Relaxed structures: I4/mmm TiAl3(112) on I4/mmm NbGa3(112)

1 cell of TiAl3(112) on 1 of NbGa3(112), with [11-1] along [11-1]; the film is strained by +0.9% and −1.0% in the plane and +0.1% along its normal. The learned potential PET-MAD placed the film on the substrate, for up to three pairs of terminations. DFT then relaxed up to 6 Å on each side of the interface, with the rest of the substrate held and the rest of the film rigid, and the same atoms of each slab alone.

The interface (18 Al, 18 Ga, 6 Nb and 6 Ti atoms), relaxed in r2SCAN+rVV10:
48
Lattice="5.1008 0 0 0 5.3442 0 0 0 40.32" pbc="T T F"
Ga 3.213 5.339 7.451
Ga 0.658 1.387 7.805
Ga 0.656 3.962 7.811
Nb 3.236 2.669 7.975
Ga 2.072 1.311 10.087
Ga 4.693 2.669 10.123
Ga 2.073 4.025 10.09
Nb 4.6 5.342 10.11
Ga 0.901 0 12.4
Ga 3.452 1.336 12.4
Nb 0.901 2.672 12.4
Ga 3.452 4.008 12.4
Ga 4.848 1.335 14.678
Ga 2.297 2.671 14.683
Ga 4.848 4.007 14.678
Nb 2.292 5.343 14.676
Nb 3.692 2.671 16.943
Ga 1.131 1.341 16.971
Ga 1.131 4 16.971
Ga 3.639 5.343 16.98
Nb 5.082 5.342 19.195
Ga 2.509 1.337 19.268
Ga 4.991 2.67 19.313
Ga 2.509 4.002 19.268
Al 3.943 1.328 21.527
Ti 1.404 2.669 21.47
Al 3.943 4.01 21.527
Al 1.357 5.341 21.55
Al 0.31 1.338 23.783
Al 2.833 2.669 23.784
Al 0.31 4 23.783
Ti 2.861 5.341 23.772
Al 1.763 1.333 26.054
Ti 4.313 2.669 26.054
Al 1.763 4.005 26.054
Al 4.313 5.341 26.054
Al 3.216 1.333 28.338
Al 0.666 2.669 28.338
Al 3.216 4.005 28.338
Ti 0.666 5.341 28.338
Al 4.674 1.33 30.615
Al 4.676 4.008 30.616
Al 2.095 5.341 30.582
Ti 2.134 2.669 30.651
Ti 3.55 0 32.826
Al 1.067 1.303 32.889
Al 3.758 2.674 32.937
Al 1.068 4.043 32.891

The slab of I4/mmm NbGa3(112) alone (18 Ga and 6 Nb atoms), relaxed in r2SCAN+rVV10:
24
Lattice="5.1008 0 0 0 5.3442 0 0 0 25.6" pbc="T T F"
Ga 3.213 5.339 6.719
Ga 0.658 1.387 7.073
Ga 0.656 3.962 7.08
Nb 3.236 2.669 7.243
Ga 2.072 1.311 9.355
Ga 4.693 2.669 9.391
Ga 2.073 4.025 9.358
Nb 4.6 5.342 9.379
Ga 0.901 0 11.668
Ga 3.452 1.336 11.668
Nb 0.901 2.672 11.668
Ga 3.452 4.008 11.668
Nb 2.281 0 13.919
Ga 4.833 1.333 13.961
Ga 2.271 2.672 13.983
Ga 4.833 4.011 13.961
Ga 3.565 0 16.241
Nb 3.676 2.672 16.243
Ga 1.099 1.35 16.265
Ga 1.098 3.994 16.265
Nb 5.024 0.001 18.391
Ga 2.517 1.29 18.549
Ga 2.517 4.056 18.549
Ga 5.026 2.672 18.847

The strained slab of I4/mmm TiAl3(112) alone (18 Al and 6 Ti atoms), relaxed in r2SCAN+rVV10:
24
Lattice="5.1008 0 0 0 5.3442 0 0 0 25.6" pbc="T T F"
Al 1.289 5.337 6.977
Al 3.973 1.375 7.079
Al 3.974 3.955 7.079
Ti 1.466 2.665 7.183
Ti 2.877 5.337 9.315
Al 0.341 1.332 9.369
Al 2.914 2.665 9.406
Al 0.341 3.997 9.369
Al 1.788 1.328 11.657
Ti 4.339 2.664 11.657
Al 1.788 4 11.657
Al 4.339 5.336 11.657
Al 3.242 1.328 13.941
Al 0.691 2.664 13.941
Al 3.242 4 13.941
Ti 0.691 5.336 13.941
Al 4.699 1.325 16.218
Al 4.701 4.003 16.219
Al 2.12 5.337 16.186
Ti 2.159 2.665 16.254
Ti 3.575 5.34 18.429
Al 1.092 1.298 18.492
Al 3.783 2.669 18.54
Al 1.093 4.038 18.494
